Relaxed structures from a DFT study of interstitial O in amorphous In-Ga oxide (In:Ga = 2:1)

They can include metastable forms and reference structures, such as a clean host or a free molecule. Learned potentials proposed many of the starting structures, and made any amorphous part.

A periodic cell (Ga24In48O109), relaxed in r2SCAN:
181
Lattice="13.1454 0 0 0 13.1454 0 0 0 13.1454" pbc="T T T"
In 7.583 0.781 0.122
Ga 4.746 2.705 0.058
Ga 10.729 2.658 0.186
O 11.985 6.132 0.244
O 4.633 6.548 0.53
O 9.694 8.372 0.466
O 3.33 11.711 0.483
In 11.987 12.738 0.587
O 11.35 10.717 0.712
O 9.07 12.623 0.732
O 2.301 8.696 0.817
O 5.895 12.743 0.764
O 6.931 5.214 0.937
O 7.217 9.828 0.916
O 0.594 0.916 1.011
O 3.734 1.209 0.957
O 9.04 2.153 0.997
O 6.305 2.284 1.026
O 1.504 5.728 0.98
In 9.215 10.551 1.033
In 7.861 7.272 1.098
O 3.789 3.886 1.26
In 13.008 4.55 1.447
O 9.438 5.804 1.505
In 5.423 10.889 1.522
In 11.029 7.174 1.771
O 1.029 10.955 1.789
Ga 12.577 9.963 1.938
In 2.263 12.97 1.871
O 11.443 3.089 1.982
In 7.756 3.573 2.045
O 12.898 8.13 2.079
In 5.299 5.679 2.389
O 4.427 9.309 2.378
In 5.288 0.981 2.489
O 11.433 0.043 2.611
In 9.244 0.588 2.609
Ga 2.895 3.643 2.822
O 9.04 5.26 2.807
O 6.769 7.253 2.833
In 2.41 9.547 2.807
In 12.879 1.664 2.886
O 1.084 3.375 2.959
O 9.285 11.323 3.023
O 12.121 5.647 3.127
O 3.98 12.485 3.15
O 6.186 4.031 3.334
O 9.965 8.059 3.334
O 7.115 0.691 3.443
O 8.992 2.647 3.63
O 11.874 10.251 3.61
O 3.633 5.114 3.681
Ga 0.28 6.894 3.731
O 6.191 11.004 3.66
O 1.341 0.439 3.759
O 3.902 2.279 3.762
In 10.579 4.023 3.82
O 1.881 7.887 3.912
In 5.704 8.758 4.033
Ga 10.884 11.808 4.056
In 8.544 6.899 4.417
O 1.545 10.638 4.532
O 12.023 2.582 4.638
In 8.056 10.901 4.641
Ga 4.646 11.548 4.615
O 9.649 0.155 4.721
Ga 10.874 8.958 4.704
O 1.232 5.684 4.877
O 4.77 7.113 4.865
O 7.626 8.798 4.939
In 5.095 3.755 5.029
Ga 0.793 12.233 4.967
Ga 2.976 6.498 5.057
O 12.434 7.824 5.114
In 7.964 1.595 5.155
O 4.241 9.883 5.21
In 3.027 1.221 5.354
In 0.387 3.89 5.372
O 9.864 5.247 5.408
O 10.117 10.564 5.448
O 12.164 12.474 5.368
O 7.211 5.823 5.546
In 1.046 9.025 5.775
In 11.11 1.1 6.004
O 4.269 12.686 6.028
O 6.803 3.091 6.128
O 9.874 7.948 6.079
O 1.828 2.771 6.327
O 4.106 5.216 6.341
Ga 5.702 6.405 6.422
O 1.652 13.048 6.437
In 11.319 6.479 6.483
O 2.498 7.718 6.533
O 4.414 2.322 6.599
O 7.346 10.813 6.584
O 9.531 2.449 6.656
In 8.227 4.481 6.849
O 12.328 4.731 6.839
O 7.32 0.618 6.964
O 12.637 9.921 7.029
In 8.239 8.952 7.113
O 5.895 8.104 7.224
In 3.989 9.117 7.154
In 10.946 11.139 7.317
Ga 3.096 12.056 7.449
O 12.338 1.919 7.456
O 2.147 10.411 7.456
Ga 6.01 2.084 7.715
In 3.192 3.918 7.682
O 10.281 13.078 7.727
In 6.376 12.071 7.828
Ga 8.885 1.255 8.037
In 1.018 1.35 8.021
O 6.451 5.435 7.965
In 11.269 3.544 8.238
O 4.568 11.072 8.206
O 9.511 10.153 8.442
O 9.52 4.767 8.498
O 11.259 6.944 8.544
Ga 0.648 10.054 8.49
O 7.589 2.519 8.709
O 2.575 0.074 8.844
O 8.219 7.598 8.756
O 5.423 0.675 8.961
O 4.816 3.277 8.994
O 2.166 5.369 8.969
O 2.084 2.769 9.121
Ga 9.568 6.478 9.217
O 0.736 8.381 9.228
O 3.928 8.503 9.207
In 6.138 7.658 9.265
O 10.077 2.024 9.433
Ga 5.865 4.671 9.533
O 12.961 11.302 9.503
O 7.651 12.227 9.543
In 2.442 7.231 9.776
O 12.45 3.985 9.903
Ga 12.339 7.591 9.885
Ga 1.121 4.251 10.009
O 6.363 9.592 10.008
Ga 8.988 11.001 9.985
In 3.721 1.69 10.071
O 0.093 1.047 10.219
In 4.385 10.36 10.295
In 11.215 0.591 10.364
O 5.157 6.22 10.354
Ga 6.41 0.209 10.513
In 1.364 12.462 10.483
In 8.564 3.043 10.572
O 7.239 4.563 10.74
O 11.163 8.757 10.735
O 10.482 11.866 10.736
O 2.415 10.691 10.835
O 0.058 6.373 10.973
O 9.927 6.45 11.028
O 7.787 1.179 11.295
O 5.249 12.071 11.284
In 12.014 10.516 11.383
O 8.807 9.887 11.508
O 2.522 0.709 11.629
O 1.816 3.721 11.64
In 11.565 5.04 11.59
O 5.062 1.442 11.729
Ga 9.652 8.167 11.719
O 2.653 7.069 11.86
O 9.98 3.691 11.975
O 4.681 4.111 11.99
In 6.796 9.441 12.02
In 0.743 1.94 12.178
In 6.165 5.641 12.201
O 7.43 7.435 12.198
O 0.185 11.972 12.251
O 0.15 9.217 12.429
O 4.725 9.438 12.398
O 11.329 1.081 12.468
Ga 4.248 13.064 12.636
O 12.533 3.442 12.829
In 2.991 5.09 12.788
In 1.775 10.47 12.847
In 0.655 7.312 12.996
Ga 3.786 8.053 13.112

A periodic cell (Ga24In48O109), relaxed in HSE06:
181
Lattice="13.1454 0 0 0 13.1454 0 0 0 13.1454" pbc="T T T"
In 7.554 0.798 0.146
Ga 4.731 2.705 0.065
Ga 10.717 2.659 0.2
O 11.969 6.124 0.238
O 4.612 6.537 0.525
O 9.68 8.369 0.466
O 3.311 11.726 0.493
In 12.028 12.738 0.606
O 11.33 10.741 0.725
O 2.317 8.696 0.801
O 8.996 12.634 0.793
O 5.874 12.748 0.778
O 6.919 5.206 0.943
O 1.477 5.733 0.939
O 7.22 9.871 0.894
O 0.606 0.922 1.009
O 3.73 1.207 0.972
O 9.016 2.177 1.006
O 6.285 2.29 1.042
In 7.857 7.244 1.092
In 9.207 10.572 1.059
O 3.753 3.872 1.25
In 13.002 4.552 1.437
O 9.425 5.809 1.528
In 5.456 10.901 1.554
In 11.021 7.167 1.763
O 1.02 10.938 1.79
Ga 12.563 9.956 1.922
In 2.274 12.979 1.878
O 11.443 3.094 1.984
In 7.732 3.573 2.069
O 12.873 8.128 2.077
In 5.292 5.697 2.386
O 4.417 9.374 2.428
In 5.279 0.986 2.497
O 11.434 0.06 2.601
In 9.247 0.619 2.61
Ga 2.889 3.654 2.827
O 9.037 5.259 2.795
O 6.753 7.273 2.812
In 2.39 9.534 2.784
In 12.885 1.676 2.884
O 1.081 3.379 2.927
O 9.285 11.297 3.046
O 12.118 5.649 3.112
O 3.985 12.515 3.178
O 6.167 4.059 3.34
O 9.967 8.039 3.337
O 7.112 0.739 3.436
O 8.99 2.664 3.639
O 11.867 10.251 3.598
O 1.337 0.438 3.74
O 3.621 5.14 3.654
Ga 0.264 6.891 3.733
O 6.204 11.019 3.681
O 3.896 2.298 3.78
In 10.579 4.026 3.812
O 1.862 7.888 3.897
Ga 10.884 11.814 4.045
In 5.69 8.756 4.052
In 8.544 6.902 4.413
O 1.55 10.638 4.529
O 12.038 2.601 4.636
In 8.061 10.863 4.648
Ga 4.646 11.549 4.62
O 9.663 0.178 4.694
Ga 10.877 8.957 4.688
O 1.225 5.677 4.867
O 4.766 7.108 4.862
O 7.612 8.783 4.947
In 5.108 3.745 5.035
Ga 2.97 6.504 5.036
Ga 0.803 12.24 4.957
O 12.43 7.825 5.122
In 7.975 1.586 5.157
O 4.285 9.894 5.253
O 12.172 12.488 5.339
In 3.045 1.227 5.365
In 0.388 3.898 5.401
O 9.87 5.251 5.393
O 10.126 10.56 5.442
O 7.22 5.831 5.538
In 1.039 9.035 5.761
In 11.125 1.104 5.993
O 4.261 12.688 6.031
O 6.823 3.079 6.122
O 9.875 7.949 6.067
O 1.841 2.781 6.332
O 4.115 5.196 6.324
Ga 5.704 6.391 6.415
O 1.661 13.065 6.422
In 11.306 6.476 6.478
O 2.488 7.735 6.505
O 4.433 2.323 6.6
O 7.381 10.797 6.6
O 9.544 2.441 6.652
In 8.235 4.483 6.824
O 12.31 4.733 6.84
O 7.319 0.605 6.96
O 12.653 9.956 7.026
In 8.271 8.947 7.118
O 5.853 8.071 7.238
In 3.975 9.112 7.167
In 10.941 11.138 7.298
O 12.35 1.916 7.457
O 2.159 10.421 7.461
Ga 3.108 12.059 7.455
Ga 6.029 2.066 7.715
In 3.219 3.913 7.687
O 10.27 13.068 7.659
In 6.396 12.05 7.833
O 6.471 5.388 7.934
Ga 8.904 1.244 8.022
In 1.032 1.357 8.005
In 11.272 3.534 8.242
O 4.581 11.078 8.218
O 9.535 10.151 8.441
O 9.536 4.776 8.459
O 11.243 6.966 8.526
Ga 0.661 10.06 8.485
O 7.606 2.48 8.717
O 8.204 7.584 8.73
O 2.559 0.076 8.839
O 5.432 0.668 8.97
O 4.828 3.27 8.997
O 2.172 5.361 8.965
O 2.101 2.758 9.114
Ga 9.562 6.477 9.205
O 0.73 8.382 9.217
O 3.901 8.505 9.214
In 6.129 7.67 9.263
O 10.088 1.995 9.44
Ga 5.904 4.657 9.515
O 13.005 11.296 9.526
O 7.651 12.2 9.55
In 2.422 7.227 9.761
O 12.457 4.008 9.887
Ga 12.328 7.597 9.866
Ga 1.132 4.229 9.992
O 6.343 9.575 10.026
Ga 9.009 10.994 9.984
In 3.741 1.679 10.069
O 0.084 1.056 10.277
O 5.207 6.204 10.333
In 4.383 10.358 10.308
In 11.215 0.613 10.447
Ga 6.414 0.183 10.515
In 1.373 12.477 10.498
In 8.56 2.996 10.584
O 11.189 8.777 10.738
O 10.504 11.865 10.719
O 7.241 4.512 10.755
O 2.429 10.716 10.862
O 0.026 6.394 10.975
O 9.935 6.473 11.012
O 7.773 1.154 11.319
O 5.24 12.075 11.29
In 12.045 10.529 11.37
O 8.798 9.858 11.478
O 2.53 0.726 11.621
O 1.808 3.735 11.634
In 11.569 5.032 11.588
O 5.051 1.445 11.743
Ga 9.694 8.186 11.722
O 2.643 7.057 11.835
O 9.998 3.668 11.951
O 4.67 4.116 12.005
In 6.798 9.414 12.026
In 0.78 1.956 12.192
In 6.163 5.615 12.198
O 7.383 7.412 12.228
O 0.189 11.972 12.26
O 4.729 9.415 12.385
O 11.265 1.051 12.526
O 0.142 9.231 12.468
Ga 4.251 13.063 12.649
O 12.53 3.423 12.831
In 2.984 5.09 12.79
In 1.781 10.472 12.856
In 0.637 7.312 12.971
Ga 3.778 8.035 13.072

A periodic cell (Ga24In48O109, charge -1, net moment 1 μB), relaxed in r2SCAN:
181
Lattice="13.1454 0 0 0 13.1454 0 0 0 13.1454" pbc="T T T"
In 7.534 0.779 0.095
Ga 10.811 2.529 0.151
O 11.886 5.932 0.3
O 3.225 11.837 0.332
O 4.742 6.589 0.449
O 9.699 8.127 0.495
Ga 4.008 8.247 0.494
O 11.267 10.702 0.59
O 5.888 12.665 0.634
O 8.963 12.601 0.715
In 12.236 12.63 0.663
O 7.14 5.315 0.847
O 6.419 2.425 0.855
O 2.295 8.719 0.897
O 0.723 0.923 1.002
O 3.881 1.299 1.02
O 9.101 2.114 0.951
O 1.526 5.667 0.995
O 7.287 9.694 1.005
In 9.217 10.567 1.005
In 7.809 7.405 1.145
O 3.877 3.99 1.264
In 13.04 4.454 1.413
In 5.415 10.885 1.538
Ga 12.543 9.74 1.691
O 0.87 10.937 1.72
O 11.502 2.998 1.934
In 8.023 3.704 1.942
In 10.872 6.829 1.86
In 2.444 13.048 1.89
O 12.796 7.907 2.06
In 5.374 5.537 2.212
O 4.525 9.042 2.224
In 9.289 0.569 2.537
O 9.321 5.405 2.541
In 5.422 1.594 2.588
O 11.487 13.141 2.577
Ga 2.882 3.903 2.825
In 12.937 1.639 2.869
O 1.127 3.398 2.94
O 6.719 7.131 2.862
In 2.39 9.68 2.87
O 3.624 11.442 2.87
O 9.298 11.309 2.991
O 6.222 3.785 3.15
O 12.176 5.518 3.184
O 7.188 0.748 3.326
O 9.892 8.003 3.286
O 11.819 10.127 3.409
O 9.046 2.706 3.592
O 3.749 5.371 3.592
O 6.19 10.969 3.616
O 4.236 0.178 3.71
O 1.39 0.436 3.71
Ga 0.295 6.894 3.664
In 10.609 4.058 3.779
O 3.866 2.657 3.871
O 1.876 7.944 3.905
In 5.689 8.73 4.025
Ga 10.957 11.732 3.959
In 8.509 6.775 4.339
O 9.699 0.162 4.635
O 12.064 2.571 4.6
Ga 10.866 8.901 4.599
O 1.433 10.609 4.575
In 8.083 10.814 4.582
Ga 4.66 11.613 4.565
O 1.306 5.666 4.777
O 7.619 8.716 4.892
Ga 0.843 12.265 4.936
In 5.252 3.91 5.022
Ga 2.976 6.579 5.037
In 8.039 1.555 5.082
O 4.718 7.29 5.113
O 12.413 7.775 5.073
O 4.253 9.924 5.191
In 3.171 1.248 5.329
In 0.433 3.888 5.317
O 12.201 12.432 5.296
O 9.799 5.242 5.397
O 7.06 5.67 5.393
O 10.171 10.522 5.369
In 0.979 9.003 5.793
In 11.157 1.059 5.935
O 9.862 7.922 6.041
O 6.87 3.031 6.056
O 4.439 12.586 6.186
O 1.861 2.764 6.315
O 4.141 5.214 6.33
O 1.773 13.053 6.372
Ga 5.738 6.417 6.468
In 11.298 6.465 6.469
O 7.417 10.784 6.532
O 4.487 2.327 6.592
O 9.59 2.415 6.627
O 2.425 7.705 6.557
In 8.264 4.419 6.795
O 12.31 4.704 6.756
O 7.358 0.584 6.897
In 8.241 8.898 7.092
In 3.999 9.053 7.097
O 12.607 9.844 7.087
O 6 8.116 7.27
In 10.921 11.07 7.277
O 12.381 1.853 7.414
O 2.128 10.379 7.473
Ga 3.129 11.986 7.45
O 10.287 13.017 7.604
Ga 6.061 2.037 7.659
In 3.236 3.896 7.654
In 6.301 12.046 7.667
O 6.545 5.372 7.901
Ga 8.929 1.184 7.977
In 1.075 1.318 7.969
In 11.309 3.478 8.187
O 4.578 10.963 8.233
O 9.562 4.711 8.448
O 9.517 10.075 8.432
O 11.256 6.913 8.536
Ga 0.645 10.008 8.527
O 7.636 2.467 8.654
O 2.588 0.01 8.83
O 8.242 7.559 8.782
O 5.452 0.647 8.901
O 4.861 3.261 8.978
O 2.19 5.348 8.957
O 2.135 2.724 9.093
Ga 9.572 6.403 9.204
O 3.95 8.442 9.179
In 6.171 7.687 9.305
O 0.718 8.346 9.301
O 10.12 1.931 9.4
O 7.646 12.141 9.425
Ga 5.941 4.635 9.481
O 12.963 11.244 9.551
O 12.501 3.967 9.841
In 2.449 7.21 9.817
Ga 12.3 7.554 9.905
In 3.773 1.631 10.014
Ga 1.179 4.188 9.981
Ga 8.982 10.949 9.958
O 6.345 9.586 10.081
O 0.127 1.012 10.204
O 5.232 6.18 10.298
In 4.361 10.321 10.293
Ga 6.466 0.112 10.408
In 11.262 0.544 10.423
In 8.592 2.946 10.532
In 1.392 12.412 10.477
O 7.312 4.514 10.696
O 10.47 11.825 10.673
O 11.134 8.693 10.804
O 2.387 10.582 10.836
O 9.919 6.353 11.011
O 13.111 6.362 11.048
O 7.799 1.091 11.242
O 5.216 12.083 11.172
In 11.944 10.47 11.444
O 2.554 0.714 11.575
O 1.882 3.733 11.627
In 11.569 4.949 11.561
O 8.828 9.873 11.552
O 5.071 1.463 11.702
Ga 9.581 8.053 11.738
O 10.024 3.56 11.938
O 2.559 7.072 11.878
O 4.74 4.182 11.976
In 0.844 1.915 12.147
In 6.269 5.665 12.125
In 6.811 9.491 12.065
O 7.487 7.479 12.155
O 0.211 11.891 12.2
O 11.396 0.924 12.524
O 4.789 9.564 12.602
Ga 4.336 13.065 12.609
In 3.044 5.187 12.726
O 0.007 9.192 12.744
O 12.583 3.35 12.764
In 1.767 10.432 12.865
In 0.634 7.239 13.026
Ga 4.777 2.74 13.119

A periodic cell (Ga24In48O109, charge -1, net moment 1 μB), relaxed in HSE06:
181
Lattice="13.1454 0 0 0 13.1454 0 0 0 13.1454" pbc="T T T"
In 7.511 0.785 0.117
Ga 10.799 2.536 0.152
O 11.879 5.918 0.291
O 3.171 11.88 0.315
O 4.715 6.596 0.465
O 9.703 8.077 0.484
Ga 4.053 8.273 0.591
O 11.252 10.709 0.594
O 5.884 12.646 0.632
In 12.219 12.644 0.654
O 8.932 12.626 0.764
O 6.401 2.415 0.878
O 7.112 5.295 0.856
O 2.325 8.734 0.892
O 0.701 0.931 0.985
O 9.083 2.14 0.958
O 1.5 5.676 0.956
O 7.343 9.698 1.019
O 3.882 1.296 1.057
In 9.221 10.607 1.052
In 7.833 7.363 1.15
O 3.86 3.989 1.264
In 13.039 4.456 1.397
In 5.454 10.868 1.553
Ga 12.541 9.735 1.681
O 0.875 10.913 1.732
O 11.503 3.004 1.929
In 10.877 6.821 1.851
In 2.423 13.063 1.867
In 8.002 3.709 1.96
O 12.774 7.906 2.067
In 5.36 5.543 2.217
O 4.514 9.056 2.302
In 9.292 0.613 2.546
O 9.311 5.415 2.525
O 11.482 0.011 2.561
In 5.411 1.588 2.602
Ga 2.886 3.89 2.83
O 6.72 7.134 2.849
In 12.938 1.653 2.859
O 1.129 3.398 2.905
In 2.385 9.7 2.868
O 3.642 11.479 2.864
O 9.294 11.323 3.022
O 6.206 3.806 3.163
O 12.17 5.52 3.166
O 7.189 0.788 3.336
O 9.898 7.994 3.282
O 11.807 10.138 3.397
O 9.045 2.732 3.597
O 3.726 5.377 3.575
O 6.203 10.962 3.627
O 4.251 0.153 3.739
O 1.385 0.436 3.677
Ga 0.279 6.903 3.656
In 10.615 4.068 3.758
O 3.872 2.648 3.882
O 1.86 7.956 3.889
Ga 10.96 11.749 3.952
In 5.691 8.712 4.054
In 8.517 6.778 4.326
O 9.72 0.206 4.622
O 12.083 2.592 4.593
Ga 10.866 8.907 4.582
O 1.447 10.618 4.582
In 8.086 10.786 4.588
Ga 4.676 11.596 4.579
O 1.292 5.671 4.765
O 7.617 8.707 4.897
Ga 0.855 12.28 4.918
In 5.26 3.888 5.032
Ga 2.96 6.6 4.995
In 8.053 1.563 5.087
O 4.714 7.264 5.106
O 12.409 7.786 5.075
O 4.282 9.917 5.215
In 3.193 1.249 5.341
In 0.437 3.9 5.339
O 12.215 12.459 5.265
O 9.811 5.251 5.37
O 7.085 5.69 5.398
O 10.179 10.528 5.362
In 0.969 9.015 5.78
In 11.177 1.074 5.927
O 9.863 7.928 6.028
O 6.891 3.033 6.061
O 4.455 12.574 6.199
O 1.876 2.777 6.315
O 4.17 5.182 6.328
O 1.793 13.072 6.349
Ga 5.737 6.399 6.465
In 11.288 6.466 6.455
O 2.416 7.724 6.522
O 7.427 10.77 6.535
O 4.51 2.317 6.593
O 9.608 2.419 6.625
In 8.276 4.437 6.767
O 12.3 4.713 6.753
O 7.371 0.581 6.898
In 8.251 8.888 7.086
In 3.985 9.048 7.101
O 12.622 9.895 7.074
O 5.969 8.096 7.272
In 10.907 11.072 7.258
O 12.398 1.862 7.412
O 2.14 10.387 7.479
Ga 3.139 11.987 7.454
O 10.296 13.018 7.571
Ga 6.08 2.026 7.668
In 3.259 3.887 7.658
In 6.312 12.041 7.655
O 6.564 5.349 7.89
Ga 8.952 1.194 7.962
In 1.088 1.323 7.958
In 11.314 3.482 8.185
O 4.593 10.965 8.236
O 9.578 4.733 8.399
O 9.524 10.076 8.416
O 11.236 6.946 8.508
Ga 0.651 10.014 8.52
O 7.65 2.436 8.668
O 2.567 0.002 8.825
O 8.222 7.562 8.761
O 5.46 0.641 8.908
O 2.191 5.335 8.938
O 4.871 3.253 8.981
O 2.151 2.713 9.086
Ga 9.562 6.414 9.179
O 3.922 8.439 9.171
In 6.152 7.688 9.295
O 0.706 8.338 9.267
O 10.125 1.917 9.407
O 7.627 12.085 9.435
Ga 5.972 4.621 9.471
O 13 11.224 9.586
O 12.506 3.977 9.826
In 2.425 7.202 9.786
Ga 12.284 7.562 9.878
In 3.783 1.621 10.02
Ga 1.186 4.178 9.964
Ga 8.998 10.928 9.954
O 6.278 9.539 10.15
O 0.108 1.003 10.233
O 5.273 6.164 10.287
In 4.351 10.338 10.274
Ga 6.469 0.074 10.403
In 11.254 0.546 10.454
In 8.582 2.9 10.55
In 1.393 12.417 10.499
O 7.304 4.463 10.716
O 10.482 11.815 10.662
O 11.153 8.707 10.807
O 2.407 10.595 10.867
O 9.918 6.367 10.98
O 13.059 6.372 11.033
O 5.185 12.095 11.161
O 7.771 1.062 11.264
In 11.962 10.473 11.444
O 8.813 9.827 11.511
O 2.536 0.738 11.556
O 1.867 3.746 11.619
In 11.562 4.942 11.553
O 5.038 1.471 11.73
Ga 9.613 8.052 11.739
O 2.508 7.032 11.826
O 10.028 3.549 11.917
O 4.728 4.193 12.002
In 0.851 1.932 12.138
In 6.265 5.644 12.127
In 6.824 9.449 12.1
O 7.457 7.448 12.195
O 0.203 11.882 12.218
O 11.334 0.912 12.54
Ga 4.342 13.057 12.622
In 3.035 5.199 12.725
O 12.572 3.338 12.759
O 0.007 9.189 12.768
O 4.856 9.619 12.758
In 1.768 10.428 12.879
In 0.621 7.228 12.98
Ga 4.763 2.745 13.139

A periodic cell (Ga24In48O109, charge -2), relaxed in r2SCAN:
181
Lattice="13.1454 0 0 0 13.1454 0 0 0 13.1454" pbc="T T T"
In 7.496 0.766 0.121
Ga 10.834 2.499 0.165
O 11.883 5.912 0.299
O 3.217 11.85 0.338
O 4.754 6.574 0.407
O 9.701 8.104 0.489
Ga 4.007 8.227 0.484
O 11.247 10.692 0.571
O 5.892 12.581 0.556
O 8.959 12.616 0.706
In 12.352 12.575 0.728
O 7.159 5.328 0.848
O 9.112 2.116 0.947
O 6.431 2.432 0.879
O 2.289 8.716 0.882
O 0.805 0.907 1.038
O 3.933 1.308 1.031
O 1.53 5.664 0.986
O 7.291 9.679 1.002
In 9.199 10.592 0.992
In 7.795 7.442 1.145
O 3.883 4.01 1.278
In 13.042 4.451 1.412
In 5.314 10.863 1.531
Ga 12.495 9.71 1.679
O 0.781 10.932 1.683
O 11.518 2.983 1.942
In 8.037 3.702 1.942
In 10.856 6.806 1.853
In 2.589 13.067 2.005
O 12.78 7.888 2.053
In 5.381 5.557 2.196
O 4.574 8.947 2.185
In 9.312 0.573 2.524
O 9.336 5.379 2.547
O 11.509 13.131 2.591
In 5.418 1.677 2.667
Ga 2.866 4.01 2.842
In 12.97 1.64 2.867
O 1.125 3.428 2.937
O 6.739 7.118 2.878
In 2.345 9.664 2.852
O 3.545 11.328 2.853
O 9.29 11.316 2.987
O 6.229 3.806 3.158
O 12.17 5.513 3.187
O 7.225 0.767 3.289
O 9.877 7.984 3.282
O 11.785 10.107 3.4
O 3.728 5.52 3.532
O 9.059 2.712 3.602
O 6.16 10.981 3.58
O 1.393 0.45 3.741
Ga 0.277 6.888 3.673
O 4.287 0.302 3.76
In 10.621 4.051 3.79
O 3.82 2.818 3.927
O 1.846 7.951 3.91
In 5.665 8.756 4.016
Ga 10.95 11.725 3.966
In 8.487 6.773 4.335
Ga 4.586 11.678 4.472
O 9.717 0.167 4.628
O 12.081 2.564 4.604
Ga 10.84 8.893 4.595
O 1.37 10.606 4.567
In 8.047 10.822 4.557
O 1.312 5.662 4.774
O 7.602 8.725 4.885
In 5.282 3.942 5.047
Ga 2.973 6.611 5.028
Ga 0.844 12.274 4.953
In 8.049 1.537 5.07
O 12.392 7.767 5.076
O 4.706 7.353 5.18
O 4.258 9.972 5.187
In 3.22 1.276 5.315
In 0.448 3.882 5.323
O 12.197 12.413 5.318
O 9.785 5.243 5.398
O 7.033 5.665 5.391
O 10.153 10.514 5.365
In 0.958 9.012 5.799
In 11.169 1.055 5.934
O 6.895 3.025 6.048
O 9.842 7.914 6.041
O 4.444 12.578 6.197
O 1.872 2.768 6.336
O 4.144 5.233 6.33
O 1.786 13.062 6.374
Ga 5.743 6.436 6.486
In 11.285 6.46 6.473
O 7.438 10.803 6.526
O 4.51 2.351 6.61
O 9.609 2.415 6.642
O 2.402 7.714 6.556
O 12.298 4.694 6.745
In 8.276 4.412 6.795
O 7.364 0.587 6.891
In 8.235 8.908 7.092
In 4.007 9.054 7.061
O 12.586 9.823 7.103
O 6.035 8.13 7.289
In 10.915 11.068 7.267
O 12.391 1.838 7.423
Ga 3.129 11.981 7.435
O 2.112 10.381 7.468
In 6.265 12.05 7.621
O 10.277 13.009 7.579
Ga 6.078 2.033 7.658
In 3.253 3.899 7.659
O 6.559 5.363 7.9
Ga 8.938 1.169 7.978
In 1.097 1.316 7.956
In 11.31 3.459 8.187
O 4.571 10.945 8.228
O 9.573 4.708 8.444
O 9.516 10.073 8.433
O 11.257 6.91 8.538
Ga 0.638 10.008 8.532
O 7.649 2.46 8.659
O 2.596 0.001 8.83
O 8.253 7.559 8.796
O 5.458 0.652 8.892
O 4.87 3.267 8.995
O 2.191 5.335 8.963
O 2.152 2.714 9.097
Ga 9.575 6.394 9.21
O 3.953 8.423 9.154
In 6.182 7.694 9.321
O 0.71 8.343 9.304
O 10.128 1.904 9.415
O 7.639 12.138 9.402
Ga 5.965 4.629 9.485
O 12.955 11.247 9.547
O 12.51 3.963 9.834
In 2.442 7.208 9.804
Ga 12.291 7.558 9.913
In 3.79 1.621 10.016
Ga 1.19 4.16 9.986
Ga 8.976 10.957 9.952
O 6.341 9.593 10.086
O 0.139 1.02 10.231
O 5.255 6.171 10.299
In 4.346 10.306 10.278
Ga 6.466 0.094 10.398
In 11.28 0.551 10.487
In 8.594 2.909 10.55
In 1.395 12.408 10.467
O 7.336 4.501 10.701
O 10.465 11.833 10.668
O 11.112 8.694 10.798
O 2.375 10.569 10.831
O 9.925 6.338 11.016
O 13.1 6.36 11.05
O 5.172 12.09 11.119
O 7.793 1.063 11.26
In 11.926 10.472 11.45
O 2.574 0.702 11.572
O 1.893 3.717 11.635
In 11.576 4.93 11.56
O 8.82 9.884 11.551
O 5.086 1.46 11.709
Ga 9.561 8.044 11.735
O 10.055 3.514 11.928
O 2.558 7.056 11.864
O 4.759 4.168 11.984
In 6.286 5.658 12.126
O 7.492 7.491 12.138
In 6.8 9.511 12.071
In 0.872 1.889 12.188
O 0.214 11.884 12.179
O 11.454 0.886 12.588
O 4.768 9.55 12.575
Ga 4.328 13.054 12.59
In 3.057 5.177 12.721
O 0.002 9.178 12.716
O 12.6 3.336 12.768
In 1.76 10.442 12.869
In 0.638 7.235 13.016
Ga 4.79 2.733 13.137
